Relaxed crystal structures

LaTaO4 (I41/a), relaxed in HSE06:
{"group": "I4_1/a", "origin": 2, "cell": {"a": 5.403, "c": 11.594}, "sites": [["La", "4b", 0, 0.25, 0.625], ["Ta", "4a", 0, 0.25, 0.125], ["O", "16f", 0.1612, 0.0072, 0.2112]]}

RbLa(O2)2 (I-42d), relaxed in HSE06:
{"group": "I-42d", "cell": {"a": 7.12, "c": 8.753}, "sites": [["La", "4a", 0, 0, 0], ["Rb", "4b", 0, 0, 0.5], ["O", "16e", 0.1418, 0.3057, 0.054]]}

RbLa(O2)2 (I4/mcm), no spin, relaxed in HSE06:
{"group": "I4/mcm", "cell": {"a": 8.033, "c": 7.021}, "sites": [["La", "4b", 0, 0.5, 0.25], ["Rb", "4a", 0, 0, 0.25], ["O", "16k", 0.071, 0.2994, 0]]}

Rb3La(O2)3 (P-62m), relaxed in HSE06:
{"group": "P-62m", "cell": {"a": 7.634, "c": 4.568}, "sites": [["Rb", "3f", 0.4076, 0, 0], ["La", "1b", 0, 0, 0.5], ["O", "6i", 0.7113, 0, 0.3383]]}

RbLa2TaO6 (P-31m), relaxed in HSE06:
{"group": "P-31m", "cell": {"a": 6.062, "c": 7.03}, "sites": [["Ta", "1a", 0, 0, 0], ["Rb", "1b", 0, 0, 0.5], ["La", "2c", "1/3", "2/3", 0], ["O", "6k", 0.2827, 0, 0.1482]]}

RbLaTa2O7 (P312), no spin, relaxed in HSE06:
{"group": "P312", "cell": {"a": 6.156, "c": 7.859}, "sites": [["La", "1a", 0, 0, 0], ["Rb", "1e", "2/3", "1/3", 0], ["Ta", "2h", "1/3", "2/3", 0.2571], ["O", "1d", "1/3", "2/3", 0.5], ["O", "6l", 0.2648, 0.3603, 0.1756]]}
